Relaxed structures: P-3m1 MgCl2(0001) on I-42d AgInSe2(101)

11 cells of MgCl2(0001) on 3 of AgInSe2(101), with [1-100] along [010]; the film is strained by +0.2% and −2.1% in the plane and +1.2% along its normal. The learned potential PET-MAD placed the film on the substrate, for up to three pairs of terminations. DFT then relaxed up to 6 Å on each side of the interface, with the rest of the substrate held and the rest of the film rigid, and the same atoms of each slab alone.

The interface (30 Ag, 88 Cl, 30 In, 44 Mg and 60 Se atoms), relaxed in r2SCAN+rVV10:
252
Lattice="6.1283 0 0 -3.0641 19.9169 0 0 0 64" pbc="T T F"
Se 4.744 5.175 7.371
Se 1.68 11.814 7.371
Se -1.385 18.453 7.371
Se 1.494 2.68 8.282
Se 4.558 9.319 8.282
Se 1.494 15.958 8.282
In 2.665 0.447 8.658
In -0.399 7.086 8.658
In 2.665 13.725 8.658
In 3.045 4.545 9.182
In -0.019 11.184 9.182
In 3.045 17.823 9.182
Se 4.777 0.036 10.032
Se 1.713 6.675 10.032
Se -1.352 13.314 10.032
Ag 0.228 2.178 10.515
Ag 3.292 8.817 10.515
Ag 0.228 15.456 10.515
Se 4.532 3.963 11.266
Se 1.467 10.602 11.266
Se -1.597 17.241 11.266
Ag -0.015 5.971 11.909
Ag 3.049 12.61 11.909
Ag -0.015 19.249 11.909
Se 1.532 1.38 12.666
Se 4.596 8.019 12.666
Se 1.532 14.658 12.666
In 3.064 3.378 13.317
In 0 10.017 13.317
In 3.064 16.656 13.317
Se 1.565 5.392 13.997
Se -1.5 12.031 13.997
Se 1.565 18.67 13.997
In 0 0.766 14.676
In 3.064 7.405 14.676
In 0 14.044 14.676
Se 4.596 2.764 15.327
Se 1.532 9.403 15.327
Se -1.532 16.042 15.327
Ag 0 4.793 16.035
Ag 3.064 11.432 16.035
Ag 0 18.071 16.035
Se 1.5 0.167 16.715
Se 4.564 6.806 16.715
Se 1.5 13.445 16.715
Ag 3.064 2.18 17.395
Ag 0 8.819 17.395
Ag 3.064 15.458 17.395
Se 1.532 4.209 18.103
Se -1.532 10.848 18.103
Se 1.532 17.486 18.103
In 3.064 6.207 18.754
In 0 12.846 18.754
In 3.064 19.485 18.754
Se 4.629 1.581 19.433
Se 1.565 8.22 19.433
Se -1.5 14.859 19.433
In 0 3.595 20.113
In 3.064 10.233 20.113
In 0 16.872 20.113
Se 4.596 5.593 20.764
Se 1.532 12.232 20.764
Se -1.532 18.871 20.764
Ag 3.064 0.982 21.472
Ag 0 7.621 21.472
Ag 3.064 14.26 21.472
Se 1.5 2.995 22.152
Se 4.564 9.634 22.152
Se 1.5 16.273 22.152
Ag 3.064 5.009 22.831
Ag 0 11.648 22.831
Ag 3.064 18.287 22.831
Se 4.596 0.398 23.54
Se 1.532 7.037 23.54
Se -1.532 13.676 23.54
In 0 2.396 24.19
In 3.064 9.035 24.19
In 0 15.674 24.19
Se 4.629 4.41 24.87
Se 1.565 11.049 24.87
Se -1.5 17.688 24.87
In 0 6.423 25.549
In 3.064 13.062 25.549
In 0 19.701 25.549
Se 1.532 1.782 26.2
Se 4.596 8.421 26.2
Se 1.532 15.06 26.2
Ag 3.064 3.811 26.909
Ag 0 10.449 26.909
Ag 3.064 17.088 26.909
Se 1.5 5.824 27.588
Se -1.565 12.463 27.588
Se 1.5 19.102 27.588
Ag 0 1.198 28.268
Ag 3.064 7.837 28.268
Ag 0 14.476 28.268
Se 4.61 3.229 28.962
Se 1.534 9.862 28.972
Se -1.515 16.511 28.966
In 0.038 5.186 29.638
In 3.104 11.812 29.635
In 0.052 18.457 29.645
Se 1.644 0.611 30.242
Se 1.661 13.9 30.226
Se 4.69 7.248 30.254
In 3.162 2.599 31.039
In 0.079 9.235 31.048
In 3.181 15.876 31.051
Se 1.702 4.729 31.604
Se -1.381 11.36 31.616
Se 1.705 17.995 31.621
Ag 5.87 0.574 31.932
Ag -0.238 13.844 31.904
Ag 2.789 7.227 31.952
Ag -0.073 3.388 32.7
Ag 2.963 10.04 32.731
Ag -0.055 16.646 32.741
Se 4.167 1.906 33.273
Se 1.074 8.549 33.29
Se -1.938 15.14 33.273
Cl 2.697 4.791 36.247
Cl -0.381 10.227 36.245
Cl 2.688 12.027 36.222
Cl -0.38 13.844 36.249
Cl -0.393 17.47 36.243
Cl 2.669 19.289 36.245
Cl 2.656 1.165 36.294
Cl -0.358 2.988 36.288
Cl -0.365 6.591 36.252
Cl 2.725 8.404 36.284
Cl 2.639 15.67 36.283
Mg 3.699 2.985 37.641
Mg 0.647 8.413 37.623
Mg 3.714 10.228 37.645
Mg 0.639 12.033 37.619
Mg 3.688 13.843 37.615
Mg -2.449 17.474 37.628
Mg 0.624 19.276 37.64
Mg 0.628 1.168 37.673
Mg 0.655 4.798 37.653
Mg 3.723 6.595 37.652
Mg 0.614 15.655 37.655
Cl 4.707 1.168 39.034
Cl 1.663 2.989 39.045
Cl 4.725 4.79 39.034
Cl 1.666 6.607 39.027
Cl 4.743 8.416 39.03
Cl 1.657 10.23 39.011
Cl -1.413 12.044 39.012
Cl 1.648 13.832 39.018
Cl -1.432 15.655 39.014
Cl 1.634 17.475 39.028
Cl -1.426 19.26 39.034
Cl 2.647 1.17 42.125
Cl -0.417 2.981 42.125
Cl 2.647 4.791 42.125
Cl -0.417 6.602 42.125
Cl 2.647 8.413 42.125
Cl -0.417 10.223 42.125
Cl 2.647 12.034 42.125
Cl -0.417 13.844 42.125
Cl 2.647 15.655 42.125
Cl -0.417 17.466 42.125
Cl 2.647 19.276 42.125
Mg 0.598 1.171 43.507
Mg 3.662 2.981 43.507
Mg 0.598 4.792 43.507
Mg 3.662 6.603 43.507
Mg 0.598 8.413 43.507
Mg 3.662 10.224 43.507
Mg 0.598 12.034 43.507
Mg 3.662 13.845 43.507
Mg 0.598 15.656 43.507
Mg -2.466 17.466 43.507
Mg 0.598 19.277 43.507
Cl 4.676 1.17 44.889
Cl 1.612 2.981 44.889
Cl 4.676 4.791 44.889
Cl 1.612 6.602 44.889
Cl 4.676 8.412 44.889
Cl 1.612 10.223 44.889
Cl -1.452 12.034 44.889
Cl 1.612 13.844 44.889
Cl -1.452 15.655 44.889
Cl 1.612 17.466 44.889
Cl -1.452 19.276 44.889
Cl 2.647 1.17 48.041
Cl -0.417 2.981 48.041
Cl 2.647 4.791 48.041
Cl -0.417 6.602 48.041
Cl 2.647 8.413 48.041
Cl -0.417 10.223 48.041
Cl 2.647 12.034 48.041
Cl -0.417 13.844 48.041
Cl 2.647 15.655 48.041
Cl -0.417 17.466 48.041
Cl 2.647 19.276 48.041
Mg 0.598 1.171 49.424
Mg 3.662 2.981 49.424
Mg 0.598 4.792 49.424
Mg 3.662 6.603 49.424
Mg 0.598 8.413 49.424
Mg 3.662 10.224 49.424
Mg 0.598 12.034 49.424
Mg 3.662 13.845 49.424
Mg 0.598 15.656 49.424
Mg -2.466 17.466 49.424
Mg 0.598 19.277 49.424
Cl 4.676 1.17 50.805
Cl 1.612 2.981 50.805
Cl 4.676 4.791 50.805
Cl 1.612 6.602 50.805
Cl 4.676 8.412 50.805
Cl 1.612 10.223 50.805
Cl -1.452 12.034 50.805
Cl 1.612 13.844 50.805
Cl -1.452 15.655 50.805
Cl 1.612 17.466 50.805
Cl -1.452 19.276 50.805
Cl 2.618 1.167 53.904
Cl -0.446 2.978 53.904
Cl 2.618 4.789 53.904
Cl -0.446 6.599 53.904
Cl 2.618 8.41 53.904
Cl -0.446 10.221 53.904
Cl 2.618 12.031 53.904
Cl -0.446 13.842 53.904
Cl 2.618 15.652 53.904
Cl -0.446 17.463 53.904
Cl 2.618 19.274 53.904
Mg 0.569 1.168 55.281
Mg 3.633 2.979 55.281
Mg 0.569 4.79 55.281
Mg 3.633 6.6 55.281
Mg 0.569 8.411 55.281
Mg 3.633 10.222 55.281
Mg 0.569 12.032 55.281
Mg 3.633 13.843 55.281
Mg 0.569 15.653 55.281
Mg -2.495 17.464 55.281
Mg 0.569 19.275 55.281
Cl 4.651 1.169 56.671
Cl 1.587 2.979 56.671
Cl 4.651 4.79 56.671
Cl 1.587 6.601 56.671
Cl 4.651 8.411 56.671
Cl 1.587 10.222 56.671
Cl -1.477 12.032 56.671
Cl 1.587 13.843 56.671
Cl -1.477 15.654 56.671
Cl 1.587 17.464 56.671
Cl -1.477 19.275 56.671

The strained slab of P-3m1 MgCl2(0001) alone (88 Cl and 44 Mg atoms), relaxed in r2SCAN+rVV10:
132
Lattice="6.1283 0 0 -3.0641 19.9169 0 0 0 33.6" pbc="T T F"
Cl 2.699 1.165 6.602
Cl -0.366 2.974 6.602
Cl 2.698 4.788 6.599
Cl -0.365 6.597 6.601
Cl 2.699 8.408 6.6
Cl -0.365 10.219 6.601
Cl 2.699 12.03 6.601
Cl -0.365 13.84 6.601
Cl 2.699 15.651 6.601
Cl -0.365 17.461 6.602
Cl 2.699 19.272 6.602
Mg 0.65 1.167 7.993
Mg 3.715 2.98 7.986
Mg 0.65 4.789 7.99
Mg 3.714 6.6 7.989
Mg 0.65 8.41 7.989
Mg 3.714 10.221 7.989
Mg 0.65 12.032 7.991
Mg 3.714 13.842 7.99
Mg 0.65 15.653 7.99
Mg -2.415 17.464 7.991
Mg 0.651 19.274 7.991
Cl 4.731 1.167 9.369
Cl 1.668 2.979 9.367
Cl 4.731 4.789 9.367
Cl 1.667 6.599 9.367
Cl 4.73 8.41 9.367
Cl 1.666 10.22 9.367
Cl -1.397 12.031 9.368
Cl 1.667 13.841 9.368
Cl -1.398 15.652 9.368
Cl 1.665 17.462 9.369
Cl -1.397 19.273 9.37
Cl 2.652 1.166 12.454
Cl -0.412 2.976 12.454
Cl 2.652 4.787 12.454
Cl -0.412 6.598 12.454
Cl 2.652 8.408 12.454
Cl -0.412 10.219 12.454
Cl 2.652 12.03 12.454
Cl -0.412 13.84 12.454
Cl 2.652 15.651 12.454
Cl -0.412 17.461 12.454
Cl 2.652 19.272 12.454
Mg 0.603 1.166 13.836
Mg 3.668 2.977 13.836
Mg 0.603 4.788 13.836
Mg 3.668 6.598 13.836
Mg 0.603 8.409 13.836
Mg 3.668 10.219 13.836
Mg 0.603 12.03 13.836
Mg 3.668 13.841 13.836
Mg 0.603 15.651 13.836
Mg -2.461 17.462 13.836
Mg 0.603 19.273 13.836
Cl 4.682 1.166 15.218
Cl 1.618 2.976 15.218
Cl 4.682 4.787 15.218
Cl 1.618 6.597 15.218
Cl 4.682 8.408 15.218
Cl 1.618 10.219 15.218
Cl -1.447 12.029 15.218
Cl 1.618 13.84 15.218
Cl -1.447 15.651 15.218
Cl 1.618 17.461 15.218
Cl -1.447 19.272 15.218
Cl 2.652 1.166 18.371
Cl -0.412 2.976 18.371
Cl 2.652 4.787 18.371
Cl -0.412 6.598 18.371
Cl 2.652 8.408 18.371
Cl -0.412 10.219 18.371
Cl 2.652 12.03 18.371
Cl -0.412 13.84 18.371
Cl 2.652 15.651 18.371
Cl -0.412 17.461 18.371
Cl 2.652 19.272 18.371
Mg 0.603 1.166 19.753
Mg 3.668 2.977 19.753
Mg 0.603 4.788 19.753
Mg 3.668 6.598 19.753
Mg 0.603 8.409 19.753
Mg 3.668 10.219 19.753
Mg 0.603 12.03 19.753
Mg 3.668 13.841 19.753
Mg 0.603 15.651 19.753
Mg -2.461 17.462 19.753
Mg 0.603 19.273 19.753
Cl 4.682 1.166 21.135
Cl 1.618 2.976 21.135
Cl 4.682 4.787 21.135
Cl 1.618 6.597 21.135
Cl 4.682 8.408 21.135
Cl 1.618 10.219 21.135
Cl -1.447 12.029 21.135
Cl 1.618 13.84 21.135
Cl -1.447 15.651 21.135
Cl 1.618 17.461 21.135
Cl -1.447 19.272 21.135
Cl 2.623 1.163 24.234
Cl -0.441 2.974 24.234
Cl 2.623 4.784 24.234
Cl -0.441 6.595 24.234
Cl 2.623 8.406 24.234
Cl -0.441 10.216 24.234
Cl 2.623 12.027 24.234
Cl -0.441 13.838 24.234
Cl 2.623 15.648 24.234
Cl -0.441 17.459 24.234
Cl 2.623 19.27 24.234
Mg 0.575 1.164 25.61
Mg 3.639 2.975 25.61
Mg 0.575 4.785 25.61
Mg 3.639 6.596 25.61
Mg 0.575 8.407 25.61
Mg 3.639 10.217 25.61
Mg 0.575 12.028 25.61
Mg 3.639 13.838 25.61
Mg 0.575 15.649 25.61
Mg -2.49 17.46 25.61
Mg 0.575 19.27 25.61
Cl 4.657 1.164 27.001
Cl 1.593 2.975 27.001
Cl 4.657 4.786 27.001
Cl 1.592 6.596 27.001
Cl 4.657 8.407 27.001
Cl 1.592 10.217 27.001
Cl -1.472 12.028 27.001
Cl 1.592 13.839 27.001
Cl -1.472 15.649 27.001
Cl 1.592 17.46 27.001
Cl -1.472 19.271 27.001

The interface (30 Ag, 88 Cl, 30 In, 44 Mg and 60 Se atoms), relaxed in r2SCAN+rVV10:
252
Lattice="6.1283 0 0 -3.0641 19.9169 0 0 0 64" pbc="T T F"
Se 4.161 1.218 7.344
Se 1.097 7.857 7.344
Se -1.967 14.496 7.344
Ag 2.943 6.378 8.049
Ag -0.121 13.017 8.049
Ag 2.943 19.656 8.049
Ag -0.314 2.544 8.771
Ag 2.75 9.183 8.771
Ag -0.314 15.822 8.771
Se 4.758 5.061 9.115
Se 1.694 11.7 9.115
Se -1.37 18.339 9.115
In 3.163 0.571 9.613
In 0.099 7.21 9.613
In 3.163 13.849 9.613
Se 1.633 2.544 10.439
Se 4.698 9.182 10.439
Se 1.633 15.821 10.439
In 3.085 4.623 11.075
In 0.02 11.262 11.075
In 3.084 17.901 11.075
Se 1.527 6.586 11.718
Se -1.537 13.225 11.718
Se 1.527 19.864 11.718
Ag 0 1.964 12.429
Ag 3.064 8.603 12.429
Ag 0 15.242 12.429
Se 4.564 3.978 13.108
Se 1.5 10.616 13.108
Se -1.565 17.256 13.108
Ag 0 5.991 13.788
Ag 3.064 12.63 13.788
Ag 0 19.269 13.788
Se 1.532 1.38 14.496
Se 4.596 8.019 14.496
Se 1.532 14.658 14.496
In 3.064 3.378 15.147
In 0 10.017 15.147
In 3.064 16.656 15.147
Se 1.565 5.392 15.827
Se -1.5 12.031 15.827
Se 1.565 18.67 15.827
In 0 0.766 16.506
In 3.064 7.405 16.506
In 0 14.044 16.506
Se 4.596 2.764 17.157
Se 1.532 9.403 17.157
Se -1.532 16.042 17.157
Ag 0 4.793 17.865
Ag 3.064 11.432 17.865
Ag 0 18.071 17.865
Se 1.5 0.167 18.545
Se 4.564 6.806 18.545
Se 1.5 13.445 18.545
Ag 3.064 2.18 19.224
Ag 0 8.819 19.224
Ag 3.064 15.458 19.224
Se 1.532 4.209 19.933
Se -1.532 10.848 19.933
Se 1.532 17.486 19.933
In 3.064 6.207 20.584
In 0 12.846 20.584
In 3.064 19.485 20.584
Se 4.629 1.581 21.263
Se 1.565 8.22 21.263
Se -1.5 14.859 21.263
In 0 3.595 21.943
In 3.064 10.233 21.943
In 0 16.872 21.943
Se 4.596 5.593 22.593
Se 1.532 12.232 22.593
Se -1.532 18.871 22.593
Ag 3.064 0.982 23.302
Ag 0 7.621 23.302
Ag 3.064 14.26 23.302
Se 1.5 2.995 23.981
Se 4.564 9.634 23.981
Se 1.5 16.273 23.981
Ag 3.064 5.009 24.661
Ag 0 11.648 24.661
Ag 3.064 18.287 24.661
Se 4.596 0.398 25.369
Se 1.532 7.037 25.369
Se -1.532 13.676 25.369
In 0 2.396 26.02
In 3.064 9.035 26.02
In 0 15.674 26.02
Se 4.629 4.41 26.7
Se 1.565 11.049 26.7
Se -1.5 17.688 26.7
In 0 6.423 27.379
In 3.064 13.062 27.379
In 0 19.701 27.379
Se 1.532 1.782 28.03
Se 4.596 8.421 28.03
Se 1.532 15.06 28.03
Ag 3.082 3.829 28.8
Ag 0 10.48 28.786
Ag 3.068 17.117 28.788
Se 1.462 5.816 29.419
Se -1.612 12.464 29.425
Se 1.453 19.099 29.425
Ag 0.263 0.91 30.179
Ag 3.317 7.564 30.181
Ag 0.25 14.21 30.18
Se 4.797 3.057 30.659
Se 1.69 9.691 30.66
Se -1.357 16.343 30.657
In -0.026 5.203 31.489
In 2.998 11.838 31.468
In -0.044 18.481 31.487
In 2.697 2.642 32.043
In 2.674 15.922 32.044
In -0.405 9.29 32.059
Se 1.493 0.432 32.428
Se 4.551 7.058 32.423
Se 1.477 13.706 32.423
Se 1.755 4.629 33.23
Se -1.404 11.25 33.252
Se 1.699 17.883 33.252
Cl -0.014 0.476 36.245
Cl 3.052 2.299 36.24
Cl -0.033 4.107 36.289
Cl 3.071 5.925 36.292
Cl 0.014 7.733 36.271
Cl 3.077 9.524 36.289
Cl 0.054 11.337 36.321
Cl 3.094 13.149 36.268
Cl 0.023 14.954 36.254
Cl 3.094 16.755 36.276
Cl -0.019 18.594 36.271
Mg 4.07 0.483 37.635
Mg 0.997 2.288 37.63
Mg 1.021 16.773 37.629
Mg 4.068 4.104 37.67
Mg 1.014 5.912 37.657
Mg 4.091 7.724 37.671
Mg 1.045 9.527 37.696
Mg 4.104 11.339 37.659
Mg 1.05 13.158 37.67
Mg -2.019 14.956 37.662
Mg -2.051 18.59 37.654
Cl 2.022 0.492 39.025
Cl 5.082 2.278 39.032
Cl 2.019 4.088 39.034
Cl -1.008 13.156 39.047
Cl 2.05 14.973 39.035
Cl -1.015 16.778 39.035
Cl 2.027 18.586 39.021
Cl 5.101 5.914 39.053
Cl 2.039 7.71 39.061
Cl -1.017 9.528 39.056
Cl 2.07 11.349 39.064
Cl -0.05 0.477 42.142
Cl 3.014 2.288 42.142
Cl -0.05 4.098 42.142
Cl 3.014 5.909 42.142
Cl -0.05 7.719 42.142
Cl 3.014 9.53 42.142
Cl -0.05 11.341 42.142
Cl 3.014 13.151 42.142
Cl -0.05 14.962 42.142
Cl 3.014 16.773 42.142
Cl -0.05 18.583 42.142
Mg 4.029 0.477 43.524
Mg 0.965 2.288 43.524
Mg 4.029 4.099 43.524
Mg 0.965 5.909 43.524
Mg 4.029 7.72 43.524
Mg 0.965 9.531 43.524
Mg 4.029 11.341 43.524
Mg 0.965 13.152 43.524
Mg -2.099 14.963 43.524
Mg 0.965 16.773 43.524
Mg -2.099 18.584 43.524
Cl 1.979 0.477 44.906
Cl 5.043 2.287 44.906
Cl 1.979 4.098 44.906
Cl 5.043 5.909 44.906
Cl 1.979 7.719 44.906
Cl -1.085 9.53 44.906
Cl 1.979 11.341 44.906
Cl -1.085 13.151 44.906
Cl 1.979 14.962 44.906
Cl -1.085 16.773 44.906
Cl 1.979 18.583 44.906
Cl -0.05 0.477 48.059
Cl 3.014 2.288 48.059
Cl -0.05 4.098 48.059
Cl 3.014 5.909 48.059
Cl -0.05 7.719 48.059
Cl 3.014 9.53 48.059
Cl -0.05 11.341 48.059
Cl 3.014 13.151 48.059
Cl -0.05 14.962 48.059
Cl 3.014 16.773 48.059
Cl -0.05 18.583 48.059
Mg 4.029 0.477 49.441
Mg 0.965 2.288 49.441
Mg 4.029 4.099 49.441
Mg 0.965 5.909 49.441
Mg 4.029 7.72 49.441
Mg 0.965 9.531 49.441
Mg 4.029 11.341 49.441
Mg 0.965 13.152 49.441
Mg -2.099 14.963 49.441
Mg 0.965 16.773 49.441
Mg -2.099 18.584 49.441
Cl 1.979 0.477 50.822
Cl 5.043 2.287 50.822
Cl 1.979 4.098 50.822
Cl 5.043 5.909 50.822
Cl 1.979 7.719 50.822
Cl -1.085 9.53 50.822
Cl 1.979 11.341 50.822
Cl -1.085 13.151 50.822
Cl 1.979 14.962 50.822
Cl -1.085 16.773 50.822
Cl 1.979 18.583 50.822
Cl 6.049 0.474 53.921
Cl 2.985 2.285 53.921
Cl -0.079 4.096 53.921
Cl 2.985 5.906 53.921
Cl -0.079 7.717 53.921
Cl 2.985 9.527 53.921
Cl -0.079 11.338 53.921
Cl 2.985 13.149 53.921
Cl -0.079 14.959 53.921
Cl 2.985 16.77 53.921
Cl -0.079 18.581 53.921
Mg 4 0.475 55.298
Mg 0.936 2.286 55.298
Mg 4 4.097 55.298
Mg 0.936 5.907 55.298
Mg 4 7.718 55.298
Mg 0.936 9.528 55.298
Mg 4 11.339 55.298
Mg 0.936 13.15 55.298
Mg -2.128 14.96 55.298
Mg 0.936 16.771 55.298
Mg -2.128 18.582 55.298
Cl 1.954 0.475 56.688
Cl 5.019 2.286 56.688
Cl 1.954 4.097 56.688
Cl 5.019 5.907 56.688
Cl 1.954 7.718 56.688
Cl -1.11 9.529 56.688
Cl 1.954 11.339 56.688
Cl -1.11 13.15 56.688
Cl 1.954 14.96 56.688
Cl -1.11 16.771 56.688
Cl 1.954 18.582 56.688
